Relaxed structures from a DFT study of Co on Al's site in YAl3N4 (Cm)

They can include metastable forms and reference structures, such as a clean host or a free molecule. Learned potentials proposed many of the starting structures, and made any amorphous part.

A periodic cell (Al26CoN36Y9, charge +3, atomic moments summing to 2.7 μB), relaxed in r2SCAN:
72
Lattice="0 -9.8123 0 9.1326 0 5.0285 -8.6343 -4.9061 5.0669" pbc="T T T"
N 0.122 -8.235 1.268
N 0.12 -1.582 1.267
N 0.12 -4.907 1.39
Al 1.829 -8.18 2.029
Al 1.827 -1.635 2.026
Al 1.847 -4.906 2.075
Al -1.336 -8.182 2.444
Al -1.337 -1.632 2.444
Al -1.381 -4.907 2.46
Al 4.358 -9.812 2.644
N -1.224 -9.813 3.407
N 4.638 -8.139 3.416
N 4.717 -4.907 3.397
N 4.635 -1.673 3.418
N -1.293 -6.555 3.495
N -1.296 -3.263 3.497
N -4.616 -9.812 3.924
N 1.267 -8.183 3.88
N 1.3 -4.906 3.947
N 1.264 -1.629 3.878
N -4.533 -6.524 4.044
N -4.539 -3.287 4.043
Al 0.388 -9.812 4.411
Al 0.409 -6.555 4.354
Al 6.327 -4.907 4.447
Al 0.407 -3.259 4.351
Al -5.473 -11.445 4.484
Al -5.473 -8.176 4.485
Al 6.216 -8.009 4.454
Al -5.506 -4.909 4.514
Al 6.215 -1.804 4.456
Y 8.887 -9.814 4.927
Y -2.708 -9.807 4.996
Y -8.597 -11.427 5.067
Y -8.596 -8.2 5.066
Y 3.134 -8.133 5.08
Y 3.247 -4.909 5.058
Y 3.129 -1.684 5.08
Y -2.637 -6.41 5.259
Y -2.647 -3.398 5.257
N 3.365 -9.815 6.337
N -2.569 -11.481 6.366
N 6.056 -8.185 6.426
N -2.57 -8.139 6.368
N 0.178 -6.628 6.425
N 3.418 -6.52 6.438
N 3.418 -3.297 6.436
N 0.173 -3.186 6.421
N 6.055 -1.631 6.428
N -5.842 -11.444 6.492
N 0.118 -9.811 6.486
N -5.841 -8.182 6.492
N -5.756 -4.907 6.525
N 6.049 -4.907 6.482
Co -0.361 -4.904 6.924
Al -0.847 -11.391 7.12
Al 5.071 -9.814 7.079
Al -0.847 -8.23 7.122
Al 5.127 -6.529 7.172
Al 5.127 -3.286 7.173
N -2.113 -4.916 7.282
Al -4.107 -11.416 7.46
Al 1.918 -9.813 7.497
Al -4.107 -8.208 7.461
Al 1.985 -6.554 7.567
Al 1.991 -3.261 7.571
N 2.034 -11.44 8.484
N 2.035 -8.186 8.484
N -1.723 -4.907 8.632
N 1.959 -4.908 8.554
N -1.403 -11.434 8.972
N -1.404 -8.191 8.974

A periodic cell (Al26CoN36Y9, charge +2, atomic moments summing to 3.6 μB), relaxed in r2SCAN:
72
Lattice="0 -9.8123 0 9.1326 0 5.0285 -8.6343 -4.9061 5.0669" pbc="T T T"
N 0.174 -8.122 1.304
N 0.141 -4.887 1.305
N 0.175 -1.653 1.302
Al 1.865 -8.165 2.026
Al 1.866 -1.604 2.026
Al 1.831 -4.884 2.087
Al -1.295 -8.076 2.401
Al -1.347 -4.884 2.41
Al -1.297 -1.692 2.398
N -1.206 -9.793 3.301
N -1.208 -6.496 3.434
N 4.7 -4.883 3.423
N -1.206 -3.273 3.433
N 4.649 -8.144 3.474
N 4.652 -1.623 3.473
N 1.147 -11.399 3.902
N -4.717 -9.79 3.933
N 1.148 -8.178 3.901
N -4.61 -6.489 3.971
N 1.302 -4.884 3.967
N -4.609 -3.278 3.974
Al 6.313 -4.882 4.427
Co 0.304 -9.789 4.451
Al 6.295 -8.148 4.455
Al 0.357 -6.467 4.496
Al -5.52 -4.884 4.474
Al 0.361 -3.3 4.493
Al 6.299 -1.619 4.453
Al -5.471 -11.523 4.602
Al -5.474 -8.055 4.6
Y 3.096 -11.405 5.038
Y -2.683 -9.78 5.01
Y 9.114 -9.796 5.023
Y 3.096 -8.173 5.044
Y -2.702 -6.476 5.051
Y 3.247 -4.878 5.059
Y -2.699 -3.285 5.05
N -0.257 -9.789 6.24
N 3.536 -9.791 6.329
N -2.654 -11.42 6.355
N -2.655 -8.149 6.354
N 3.364 -6.554 6.372
N -2.576 -4.88 6.443
N 3.367 -3.21 6.376
N 6.098 -8.128 6.506
N 0.092 -6.531 6.511
N -5.819 -4.884 6.525
N 6.018 -4.883 6.472
N 0.093 -3.232 6.511
N 6.098 -1.639 6.502
N -5.82 -11.435 6.56
N -5.821 -8.146 6.558
Al 5.232 -9.791 7.028
Al -0.942 -11.453 7.101
Al -0.943 -8.122 7.097
Al 5.072 -6.522 7.118
Al 5.073 -3.243 7.121
Al -0.869 -4.88 7.168
Al -4.06 -14.696 7.547
Al -4.079 -11.422 7.535
Al -4.08 -8.156 7.533
Al 1.899 -6.525 7.504
Al 1.899 -3.241 7.504
Al 2.686 -9.788 7.915
N 2.105 -11.443 8.521
N 2.103 -8.133 8.521
N 1.994 -4.882 8.475
N -1.451 -14.692 9.021
N -1.448 -11.426 8.963
N -1.447 -8.149 8.96
Y 0.504 -11.41 10.021
Y 0.503 -8.179 10.02

A periodic cell (Al26CoN36Y9, charge -2, atomic moments summing to 1.9 μB), relaxed in r2SCAN:
72
Lattice="0 -9.8123 0 9.1326 0 5.0285 -8.6343 -4.9061 5.0669" pbc="T T T"
Y -0.045 -9.826 0.093
N 0.113 -4.918 1.321
N 0.144 -8.135 1.363
N 0.143 -1.7 1.365
Al 1.847 -8.159 2.135
Al 1.82 -4.916 2.073
Al 1.844 -1.673 2.136
Al -1.441 -8.122 2.33
Al -1.443 -1.714 2.331
Al -1.354 -4.917 2.456
N -1.848 -9.823 2.883
N 4.684 -8.181 3.397
N -1.251 -6.564 3.44
N 4.707 -4.919 3.437
N -1.25 -3.272 3.441
N 4.682 -1.655 3.394
N 1.209 -4.916 3.928
N 1.384 -8.058 3.964
N 7.194 -6.555 3.962
N -4.643 -6.535 3.972
N -4.643 -3.301 3.973
N 7.193 -3.282 3.961
N 1.381 -1.77 3.966
N 7.181 -0.013 3.969
N -4.52 -9.823 4.118
Al 6.281 -8.164 4.442
Al 6.279 -1.676 4.44
Al -5.466 -11.433 4.513
Al -5.468 -8.216 4.514
Al 0.391 -6.568 4.461
Al -5.553 -4.919 4.514
Al 6.306 -4.919 4.477
Al 0.394 -3.264 4.46
Co 0.782 -9.817 4.856
Y -2.423 -9.826 4.994
Y 3.132 -4.922 4.982
Y -2.728 -13.088 5.065
Y 3.262 -11.423 5.122
Y 3.264 -8.23 5.123
Y -2.727 -6.562 5.066
N -2.556 -11.445 6.392
N -2.554 -8.208 6.394
N 5.952 -8.038 6.372
N 3.304 -6.501 6.39
N -2.579 -4.918 6.407
N 3.304 -3.341 6.388
N 5.952 -1.804 6.369
N -5.822 -11.443 6.529
N 3.541 -9.828 6.545
N -5.821 -8.202 6.528
N -5.847 -4.918 6.532
N 6.011 -4.919 6.508
N 0.082 -6.551 6.553
N 0.08 -3.286 6.552
N 0.102 -9.825 6.788
Al 5.014 -6.513 7.104
Al 5.014 -3.326 7.104
Al -0.867 -11.461 7.192
Al 5.331 -9.826 7.234
Al -0.866 -8.189 7.193
Al -0.88 -4.919 7.173
Al -4.059 -11.441 7.488
Al 1.955 -9.826 7.526
Al -4.06 -8.21 7.487
Al 1.863 -6.543 7.525
Al -4.082 -4.917 7.506
Al 1.864 -3.296 7.523
N 2.063 -11.475 8.507
N 2.061 -8.178 8.509
N 1.945 -4.919 8.546
Y 0.522 -11.454 10.057
Y 0.52 -8.192 10.058

A periodic cell (Al26CoN36Y9, charge -2, atomic moments summing to 2 μB), relaxed in r2SCAN:
72
Lattice="0 -9.8123 0 9.1326 0 5.0285 -8.6343 -4.9061 5.0669" pbc="T T T"
Y -0.02 -9.781 0.069
N 0.151 -8.07 1.328
N 0.123 -4.875 1.313
N 0.151 -1.67 1.326
Al 1.874 -8.087 2.066
Al 1.831 -4.875 2.06
Al 1.866 -1.656 2.082
Al -1.433 -8.075 2.301
Al -1.432 -1.677 2.308
Al -1.356 -4.877 2.438
N -1.771 -9.78 2.883
N 4.681 -8.145 3.389
N -1.255 -6.521 3.424
N 4.706 -4.88 3.437
N -1.253 -3.235 3.425
N 4.675 -1.615 3.397
N 1.397 -7.947 3.91
N 1.205 -4.88 3.924
N 1.393 -1.82 3.904
N 7.187 -9.788 3.975
N -4.618 -6.497 3.959
N 7.157 -6.535 3.979
N -4.619 -3.26 3.96
N 7.161 -3.222 3.976
N -4.488 -9.782 4.097
Co 0.955 -9.777 4.129
Al 6.277 -8.136 4.444
Al 6.272 -1.626 4.448
Al -5.441 -11.393 4.509
Al -5.446 -8.175 4.511
Al 0.375 -6.51 4.455
Al -5.529 -4.88 4.487
Al 6.301 -4.877 4.478
Al 0.376 -3.25 4.459
Y -2.381 -9.793 4.986
Y 3.135 -4.878 4.981
Y -2.711 -13.058 5.065
Y 3.243 -11.361 5.111
Y 3.268 -8.2 5.112
Y -2.712 -6.519 5.067
N -2.545 -11.403 6.388
N -2.543 -8.178 6.39
N 5.938 -8.021 6.375
N 3.315 -6.466 6.377
N -2.572 -4.883 6.413
N 3.312 -3.289 6.377
N 5.942 -1.734 6.38
N -5.795 -11.395 6.509
N 3.492 -9.78 6.535
N -5.797 -8.168 6.511
N -5.826 -4.876 6.484
N 6.01 -4.877 6.497
N 0.089 -13.06 6.557
N 0.089 -6.516 6.551
N 0.098 -9.794 6.995
Al 5.024 -6.473 7.102
Al 5.021 -3.279 7.1
Al -0.868 -11.4 7.215
Al 5.311 -9.784 7.231
Al -0.864 -8.181 7.212
Al -0.874 -4.881 7.177
Al -4.044 -11.396 7.485
Al -4.045 -8.174 7.487
Al 1.879 -6.508 7.521
Al -4.084 -4.882 7.502
Al 1.879 -3.255 7.524
Al 1.926 -9.785 7.562
N 2.102 -11.448 8.52
N 2.096 -8.124 8.521
N 1.966 -4.883 8.528
Y 0.509 -11.385 10.011
Y 0.509 -8.169 10.018

A periodic cell (Al53CoN72Y18, atomic moments summing to 3.6 μB), relaxed in r2SCAN:
144
Lattice="-6.4205 -3.2708 -10.0826 -5.9223 -11.4476 0.0128 -11.8446 6.5415 0.0256" pbc="T T T"
Y -18.257 -6.545 -10.055
Y -12.325 -4.897 -10.063
Y -12.323 -1.635 -10.062
Y -24.18 -8.175 -10.038
N -12.179 -13.061 -8.74
N -12.197 -9.806 -8.723
N -18.122 -8.177 -8.701
N -12.19 -6.539 -8.721
N -18.117 -4.913 -8.703
N -12.177 -3.268 -8.707
N -18.115 -1.643 -8.711
N -12.194 0.007 -8.72
N -18.098 1.617 -8.726
N -15.454 -9.807 -8.604
N -21.366 -8.177 -8.591
N -9.522 -8.18 -8.616
N -15.446 -6.541 -8.594
N -21.361 -4.898 -8.6
N -9.518 -4.915 -8.625
N -15.445 -3.272 -8.598
N -9.525 -1.622 -8.629
N -15.436 -0.01 -8.607
Al -10.49 -9.808 -7.988
Al -16.414 -8.174 -7.967
Al -22.316 -6.53 -7.991
Al -10.484 -6.543 -7.986
Al -16.41 -4.909 -7.968
Al -10.464 -3.27 -7.977
Al -16.409 -1.641 -7.973
Al -10.489 0.007 -7.984
Al -16.391 1.623 -8.003
Al -7.748 -4.926 -7.656
Al -7.752 -1.611 -7.659
Al -13.686 -9.8 -7.622
Al -19.602 -8.177 -7.593
Al -13.674 -6.535 -7.613
Al -19.602 -4.908 -7.598
Al -13.672 -3.271 -7.613
Al -19.603 -1.643 -7.608
Al -13.673 -0.002 -7.608
N -7.649 -3.268 -6.742
N -13.57 -11.437 -6.636
N -13.561 -8.17 -6.627
N -19.502 -6.542 -6.599
N -7.641 -6.55 -6.649
N -13.542 -4.9 -6.624
N -19.479 -3.273 -6.616
N -13.544 -1.64 -6.626
N -13.578 1.634 -6.613
N -5.166 -1.586 -6.176
N -11.058 -9.799 -6.119
N -16.989 -8.178 -6.101
N -11.051 -6.538 -6.118
N -16.979 -4.915 -6.1
N -11.008 -3.268 -6.098
N -16.975 -1.649 -6.103
N -11.059 0.004 -6.117
N -17.009 1.588 -6.149
Al -11.967 -11.414 -5.602
Al -11.945 -8.166 -5.604
Al -6.039 -6.575 -5.615
Al -17.877 -6.544 -5.582
Al -11.924 -4.896 -5.599
Al -17.865 -3.281 -5.589
Co -5.995 -3.27 -5.631
Al -11.927 -1.642 -5.598
Al -11.954 1.635 -5.595
Y -9.129 -9.815 -5.03
Y -15.059 -8.177 -5.015
Y -9.129 -6.54 -5.026
Y -15.045 -4.905 -5.019
Y -9.045 -3.27 -5.041
Y -15.042 -1.632 -5.017
Y -3.258 -1.645 -5.045
Y -9.135 -0.002 -5.024
Y -15.101 1.648 -5.022
N -8.981 -11.461 -3.689
N -8.981 -8.179 -3.685
N -14.901 -6.539 -3.669
N -8.972 -4.901 -3.68
N -14.902 -3.269 -3.67
N -8.971 -1.641 -3.678
N -14.901 0.016 -3.679
N -8.975 1.633 -3.682
N -14.905 3.271 -3.664
N -12.234 -8.175 -3.562
N -6.309 -6.545 -3.574
N -12.231 -4.903 -3.559
N -12.233 -1.633 -3.559
N -6.307 0.002 -3.574
N -12.229 1.637 -3.557
N -18.154 -6.545 -3.542
N -18.16 -3.275 -3.549
N -6.3 -3.271 -3.456
Al -7.277 -8.178 -2.947
Al -13.194 -6.539 -2.933
Al -19.12 -4.913 -2.92
Al -7.27 -4.902 -2.927
Al -13.195 -3.269 -2.933
Al -7.268 -1.639 -2.925
Al -13.195 0.007 -2.936
Al -7.271 1.636 -2.942
Al -13.198 3.27 -2.934
Al -10.466 -8.174 -2.576
Al -16.385 -6.541 -2.562
Al -10.46 -4.897 -2.577
Al -16.388 -3.272 -2.564
Al -4.54 -3.27 -2.562
Al -10.46 -1.639 -2.576
Al -16.381 0.003 -2.563
Al -4.539 0 -2.584
Al -10.46 1.634 -2.576
N -10.341 -9.81 -1.593
N -10.344 -6.538 -1.592
N -16.269 -4.905 -1.574
N -4.407 -4.916 -1.59
N -10.34 -3.269 -1.582
N -16.257 -1.634 -1.586
N -4.408 -1.626 -1.59
N -10.337 0.001 -1.589
N -10.331 3.27 -1.593
N -7.843 -8.174 -1.079
N -13.761 -6.54 -1.064
N -7.847 -4.911 -1.063
N -13.761 -3.273 -1.064
N -7.84 -1.628 -1.058
N -13.756 -0.002 -1.067
N -1.915 0.003 -1.089
N -7.831 1.634 -1.073
N -13.763 3.268 -1.064
Al -8.728 -9.809 -0.568
Al -8.733 -6.54 -0.561
Al -14.652 -4.907 -0.556
Al -8.727 -3.269 -0.555
Al -14.646 -1.634 -0.557
Al -2.801 -1.634 -0.573
Al -8.726 0.002 -0.558
Al -8.72 3.268 -0.566
Al -14.646 1.629 -0.546
Y -5.911 -8.159 -0.005
Y -11.836 -6.538 0.025
Y -5.913 -4.901 0.01
Y -11.832 -0.01 0.024
Y -11.83 3.255 0.01

A periodic cell (Al53CoN72Y18, charge +2, atomic moments summing to 3.6 μB), relaxed in r2SCAN:
144
Lattice="-6.4205 -3.2708 -10.0826 -5.9223 -11.4476 0.0128 -11.8446 6.5415 0.0256" pbc="T T T"
Y -24.131 -8.161 -10.026
Y -18.248 -6.554 -10.049
Y -18.186 -3.299 -10.032
N -12.193 -6.542 -8.752
N -12.181 -13.04 -8.725
N -12.201 -9.788 -8.729
N -18.153 -8.182 -8.686
N -18.128 -4.933 -8.68
N -12.189 -3.286 -8.738
N -18.128 -1.619 -8.72
N -12.216 0.011 -8.724
N -18.113 1.586 -8.748
N -15.464 -9.801 -8.612
N -21.392 -8.179 -8.595
N -9.513 -8.196 -8.574
N -15.456 -6.546 -8.618
N -21.371 -4.906 -8.579
N -9.507 -4.901 -8.584
N -15.466 -3.275 -8.62
N -9.533 -1.618 -8.618
N -15.444 -0.004 -8.595
Al -10.507 -9.823 -7.965
Al -16.434 -8.173 -7.97
Al -10.507 -6.552 -7.983
Al -22.31 -6.535 -8.01
Al -16.411 -4.92 -7.964
Al -10.5 -3.258 -7.974
Al -16.413 -1.628 -7.977
Al -10.513 0.021 -7.994
Al -16.395 1.619 -8.042
Al -7.743 -4.967 -7.664
Al -7.774 -1.561 -7.688
Al -13.699 -9.784 -7.635
Al -19.623 -8.179 -7.569
Al -13.677 -6.539 -7.629
Al -19.609 -4.912 -7.578
Al -13.685 -3.28 -7.635
Al -19.591 -1.657 -7.586
Al -13.684 -0.007 -7.6
N -7.608 -3.262 -6.796
N -13.583 -11.427 -6.63
N -13.568 -8.171 -6.631
N -7.647 -6.552 -6.628
N -19.55 -6.539 -6.561
N -13.55 -4.904 -6.645
N -19.468 -3.273 -6.6
N -13.551 -1.658 -6.641
N -13.633 1.625 -6.585
N -5.258 -1.651 -6.177
N -17.108 1.652 -6.166
N -11.056 -9.822 -6.1
N -17.021 -8.178 -6.104
N -11.076 -6.548 -6.133
N -16.978 -4.915 -6.097
N -11.009 -3.269 -6.108
N -16.97 -1.628 -6.1
N -11.095 0.011 -6.136
Al -12 -11.397 -5.576
Al -11.959 -8.176 -5.599
Al -6.063 -6.593 -5.584
Al -17.889 -6.533 -5.582
Al -11.937 -4.897 -5.609
Al -17.852 -3.279 -5.578
Co -6.089 -3.269 -5.635
Al -11.937 -1.647 -5.609
Al -11.983 1.632 -5.602
Y -9.024 -3.274 -5.06
Y -9.114 -9.825 -5.013
Y -15.078 -8.173 -5.027
Y -9.173 -6.561 -5.04
Y -15.039 -4.908 -5.019
Y -3.324 -1.652 -5.023
Y -15.024 -1.622 -5.013
Y -9.185 0.018 -5.049
Y -15.175 1.657 -5.011
N -6.645 -3.272 -3.832
N -8.953 -11.483 -3.676
N -8.972 -8.178 -3.681
N -14.886 -6.549 -3.677
N -9.037 -4.912 -3.709
N -14.905 -3.263 -3.678
N -9.033 -1.633 -3.716
N -14.882 0.044 -3.675
N -8.954 1.634 -3.696
N -14.739 3.268 -3.715
N -12.218 -8.182 -3.562
N -6.299 -6.527 -3.568
N -12.25 -4.907 -3.571
N -12.251 -1.634 -3.571
N -6.296 -0.016 -3.569
N -12.163 1.619 -3.554
N -18.088 -6.523 -3.533
N -18.15 -3.265 -3.542
Al -7.333 -4.941 -2.973
Al -7.329 -1.6 -2.976
Al -13.03 3.27 -3.025
Al -7.271 -8.18 -2.94
Al -13.191 -6.551 -2.938
Al -19.086 -4.911 -2.913
Al -13.203 -3.272 -2.936
Al -13.172 0.01 -2.93
Al -7.263 1.646 -2.944
Al -10.463 -8.177 -2.575
Al -16.345 -6.531 -2.552
Al -10.51 -4.902 -2.589
Al -16.379 -3.265 -2.567
Al -10.503 -1.646 -2.592
Al -16.351 0.005 -2.552
Al -4.51 -0.001 -2.572
Al -10.42 1.621 -2.57
Al -3.749 -3.275 -2.154
N -10.327 -9.815 -1.588
N -10.351 -6.535 -1.601
N -16.251 -4.895 -1.575
N -10.351 -3.271 -1.606
N -16.236 -1.626 -1.58
N -10.324 -0.017 -1.607
N -10.352 3.265 -1.581
N -4.323 -4.938 -1.544
N -4.322 -1.608 -1.549
N -7.834 -8.155 -1.075
N -13.77 -6.552 -1.066
N -7.844 -4.9 -1.112
N -13.75 -3.281 -1.063
N -7.836 -1.643 -1.113
N -1.866 0.04 -1.063
N -7.838 1.633 -1.079
N -13.893 3.269 -1.099
N -13.7 -0.033 -1.037
Al -8.715 -9.783 -0.563
Al -8.74 -6.529 -0.571
Al -14.635 -4.909 -0.568
Al -8.735 -3.27 -0.583
Al -8.719 -0.006 -0.575
Al -8.731 3.264 -0.557
Al -14.624 -1.654 -0.548
Al -2.766 -1.515 -0.456
Al -14.612 1.51 -0.417
Y -5.899 -8.147 -0.008
Y -11.845 -6.534 0.022
Y -5.918 -4.892 -0.024
Y -5.912 -1.644 -0.023
Y -5.912 1.644 0.013
Y -11.904 3.242 -0.032

A periodic cell (Al53CoN72Y18, charge -1, atomic moments summing to 2.8 μB), relaxed in r2SCAN:
144
Lattice="-6.4205 -3.2708 -10.0826 -5.9223 -11.4476 0.0128 -11.8446 6.5415 0.0256" pbc="T T T"
Y -18.259 -9.812 -10.053
Y -18.261 -6.546 -10.053
Y -12.322 -4.896 -10.058
Y -18.252 -3.283 -10.055
Y -12.312 -1.639 -10.056
Y -24.171 -8.174 -10.038
N -12.187 -13.051 -8.757
N -12.198 -9.797 -8.728
N -18.12 -8.177 -8.702
N -12.195 -6.539 -8.716
N -18.114 -4.915 -8.701
N -12.17 -3.268 -8.698
N -18.115 -1.649 -8.71
N -12.195 0.006 -8.716
N -18.107 1.609 -8.742
N -15.455 -9.807 -8.596
N -21.372 -8.178 -8.598
N -9.521 -8.177 -8.615
N -15.449 -6.54 -8.584
N -21.357 -4.887 -8.616
N -9.531 -4.922 -8.636
N -15.443 -3.275 -8.588
N -9.536 -1.612 -8.643
N -15.432 -0.023 -8.621
Al -10.49 -9.801 -7.992
Al -16.414 -8.176 -7.963
Al -22.331 -6.51 -7.974
Al -10.483 -6.54 -7.988
Al -16.411 -4.911 -7.963
Al -10.446 -3.268 -7.968
Al -16.411 -1.646 -7.97
Al -10.487 0.006 -7.981
Al -16.407 1.604 -7.984
Al -7.753 -4.921 -7.663
Al -7.755 -1.617 -7.665
Al -13.681 -9.8 -7.619
Al -19.611 -8.18 -7.599
Al -13.675 -6.533 -7.608
Al -19.607 -4.913 -7.602
Al -13.666 -3.268 -7.608
Al -19.603 -1.645 -7.605
Al -13.678 -0.002 -7.61
N -7.716 -3.268 -6.78
N -7.641 -6.553 -6.655
N -13.567 -11.433 -6.643
N -13.561 -8.165 -6.625
N -19.485 -6.547 -6.609
N -13.539 -4.897 -6.621
N -19.483 -3.282 -6.615
N -13.54 -1.637 -6.62
N -13.559 1.633 -6.622
N -5.088 -1.505 -6.19
N -16.932 1.507 -6.162
N -11.063 -9.775 -6.126
N -16.979 -8.18 -6.096
N -11.048 -6.529 -6.115
N -16.977 -4.92 -6.096
N -11.007 -3.264 -6.09
N -16.981 -1.673 -6.106
N -11.048 0.003 -6.109
Co -6.015 -3.27 -5.669
Al -11.94 -11.423 -5.625
Al -11.941 -8.158 -5.605
Al -17.874 -6.549 -5.582
Al -11.918 -4.89 -5.594
Al -17.868 -3.288 -5.587
Al -11.921 -1.64 -5.591
Al -17.861 -0.024 -5.609
Al -11.947 1.633 -5.596
Y -9.142 -9.824 -5.034
Y -15.05 -8.18 -5.01
Y -9.118 -6.539 -5.029
Y -15.043 -4.901 -5.018
Y -9.029 -3.269 -5.036
Y -3.243 -1.651 -5.043
Y -15.054 -1.623 -5.022
Y -9.116 -0.008 -5.022
Y -15.084 1.652 -5.021
N -8.978 -11.456 -3.683
N -8.983 -8.184 -3.69
N -14.897 -6.537 -3.671
N -8.975 -4.91 -3.674
N -14.898 -3.263 -3.675
N -8.969 -1.634 -3.667
N -14.898 0.009 -3.673
N -8.971 1.632 -3.678
N -12.234 -8.171 -3.561
N -6.311 -6.547 -3.566
N -12.23 -4.901 -3.555
N -12.227 -1.631 -3.553
N -6.307 0.003 -3.566
N -12.227 1.638 -3.555
N -14.921 3.27 -3.643
N -18.152 -6.547 -3.54
N -18.156 -3.277 -3.546
N -6.329 -3.273 -3.365
Al -7.277 -8.176 -2.95
Al -13.192 -6.538 -2.93
Al -19.122 -4.912 -2.918
Al -7.274 -4.895 -2.912
Al -13.194 -3.265 -2.933
Al -7.267 -1.649 -2.905
Al -13.196 0.007 -2.934
Al -7.264 1.629 -2.939
Al -13.212 3.269 -2.929
Al -10.464 -8.176 -2.578
Al -16.383 -6.543 -2.563
Al -10.458 -4.9 -2.574
Al -16.384 -3.272 -2.567
Al -4.563 -3.272 -2.556
Al -10.455 -1.638 -2.571
Al -16.383 0.003 -2.564
Al -4.539 -0.003 -2.586
Al -10.459 1.632 -2.576
N -10.34 -9.809 -1.595
N -10.349 -6.543 -1.589
N -16.26 -4.907 -1.581
N -4.403 -4.926 -1.578
N -10.34 -3.269 -1.577
N -16.252 -1.639 -1.588
N -4.406 -1.62 -1.58
N -10.335 0.004 -1.583
N -10.323 3.268 -1.598
N -7.847 -8.172 -1.083
N -13.76 -6.541 -1.064
N -13.761 -3.271 -1.066
N -13.75 -0.001 -1.066
N -1.909 0.006 -1.086
N -7.822 1.632 -1.069
N -13.759 3.268 -1.057
N -7.865 -4.918 -1.045
N -7.849 -1.623 -1.035
Al -8.727 -9.808 -0.567
Al -8.739 -6.544 -0.553
Al -14.646 -1.631 -0.555
Al -2.799 -1.633 -0.57
Al -8.716 3.263 -0.563
Al -14.652 -4.907 -0.548
Al -8.729 -3.267 -0.544
Al -8.724 0.005 -0.547
Al -14.644 1.63 -0.542
Y -5.912 -8.15 -0.013
Y -5.921 -4.892 0.004
Y -11.826 3.248 0.007

A periodic cell (Al53CoN72Y18, charge +1, atomic moments summing to 4.5 μB), relaxed in r2SCAN:
144
Lattice="-6.4205 -3.2708 -10.0826 -5.9223 -11.4476 0.0128 -11.8446 6.5415 0.0256" pbc="T T T"
Y -12.331 -8.174 -10.065
Y -18.254 -6.544 -10.056
Y -12.332 -4.899 -10.061
Y -6.419 -3.27 -10.074
Y -12.331 -1.635 -10.063
N -12.175 -13.073 -8.716
N -12.189 -9.815 -8.718
N -18.114 -8.177 -8.704
N -12.186 -6.539 -8.72
N -18.113 -4.91 -8.706
N -12.174 -3.268 -8.71
N -18.11 -1.634 -8.712
N -12.188 0.007 -8.723
N -18.095 1.626 -8.705
N -15.443 -9.808 -8.601
N -21.356 -8.178 -8.595
N -9.519 -8.18 -8.612
N -15.439 -6.539 -8.598
N -21.358 -4.905 -8.594
N -9.509 -4.912 -8.612
N -15.44 -3.271 -8.601
N -9.513 -1.625 -8.613
N -15.431 -0.005 -8.603
Al -10.483 -9.812 -7.983
Al -16.407 -8.171 -7.968
Al -22.293 -6.538 -8.008
Al -10.485 -6.547 -7.98
Al -16.406 -4.908 -7.969
Al -10.472 -3.269 -7.976
Al -16.404 -1.64 -7.974
Al -10.488 0.013 -7.982
Al -16.369 1.629 -8.021
Al -7.754 -4.947 -7.657
Al -7.758 -1.591 -7.657
Al -13.68 -9.798 -7.618
Al -19.588 -8.177 -7.593
Al -13.669 -6.533 -7.609
Al -19.591 -4.907 -7.597
Al -13.67 -3.271 -7.614
Al -19.597 -1.646 -7.609
Al -13.662 -0.004 -7.608
N -7.58 -3.27 -6.722
N -13.555 -11.441 -6.625
N -13.553 -8.172 -6.626
N -19.498 -6.542 -6.6
N -7.629 -6.547 -6.639
N -13.532 -4.897 -6.624
N -19.473 -3.271 -6.616
N -13.535 -1.641 -6.628
N -13.576 1.635 -6.614
N -5.169 -1.629 -6.169
N -11.048 -9.811 -6.112
N -16.986 -8.176 -6.103
N -11.047 -6.543 -6.114
N -16.974 -4.91 -6.101
N -10.987 -3.268 -6.094
N -16.966 -1.638 -6.1
N -11.057 0.008 -6.117
N -17.014 1.63 -6.145
Al -11.965 -11.405 -5.579
Al -11.943 -8.171 -5.598
Al -6.037 -6.586 -5.594
Al -17.868 -6.541 -5.582
Al -11.917 -4.896 -5.596
Al -17.859 -3.279 -5.588
Co -5.977 -3.271 -5.621
Al -11.919 -1.642 -5.598
Al -11.949 1.638 -5.595
Y -9.116 -9.811 -5.024
Y -15.056 -8.177 -5.017
Y -9.129 -6.536 -5.021
Y -15.038 -4.907 -5.02
Y -9.022 -3.269 -5.039
Y -15.029 -1.636 -5.014
Y -3.24 -1.64 -5.04
Y -9.136 -0.002 -5.025
Y -15.085 1.642 -5.017
N -8.982 -11.459 -3.685
N -8.979 -8.172 -3.679
N -14.902 -6.541 -3.667
N -8.977 -4.89 -3.68
N -14.904 -3.274 -3.667
N -8.979 -1.646 -3.681
N -14.903 0.013 -3.678
N -8.978 1.632 -3.684
N -14.902 3.271 -3.67
N -12.232 -8.176 -3.56
N -6.31 -6.541 -3.576
N -12.231 -4.905 -3.559
N -12.237 -1.633 -3.561
N -6.309 0 -3.576
N -12.232 1.637 -3.558
N -18.157 -6.544 -3.543
N -18.161 -3.273 -3.548
N -6.321 -3.269 -3.523
Al -7.275 -8.183 -2.942
Al -13.195 -6.539 -2.934
Al -19.116 -4.912 -2.921
Al -7.276 -4.917 -2.925
Al -13.195 -3.272 -2.934
Al -7.277 -1.621 -2.925
Al -13.193 0.006 -2.935
Al -7.275 1.643 -2.942
Al -13.191 3.27 -2.934
Al -10.466 -8.172 -2.574
Al -16.387 -6.541 -2.563
Al -10.469 -4.896 -2.576
Al -16.39 -3.272 -2.565
Al -4.527 -3.27 -2.565
Al -10.471 -1.642 -2.576
Al -16.377 0 -2.559
Al -4.536 0.004 -2.579
Al -10.463 1.634 -2.576
N -10.341 -9.809 -1.588
N -10.337 -6.535 -1.594
N -16.275 -4.905 -1.567
N -4.417 -4.909 -1.6
N -10.336 -3.269 -1.585
N -16.26 -1.634 -1.581
N -4.418 -1.632 -1.597
N -10.341 -0.004 -1.593
N -10.338 3.269 -1.591
N -7.835 -8.176 -1.073
N -13.762 -6.541 -1.065
N -7.838 -4.909 -1.068
N -13.76 -3.272 -1.065
N -7.839 -1.629 -1.068
N -13.76 0.002 -1.067
N -1.917 0.001 -1.088
N -7.837 1.633 -1.076
N -13.765 3.271 -1.064
Al -8.728 -9.809 -0.567
Al -8.729 -6.541 -0.559
Al -14.647 -4.907 -0.566
Al -8.725 -3.269 -0.556
Al -14.642 -1.635 -0.561
Al -2.804 -1.635 -0.576
Al -8.731 0.002 -0.56
Al -8.721 3.268 -0.572
Al -14.648 1.632 -0.545
Y -5.907 -8.169 0.005
Y -11.833 -6.538 0.022
Y -11.834 -0.006 0.026
Y -11.834 3.264 0.014
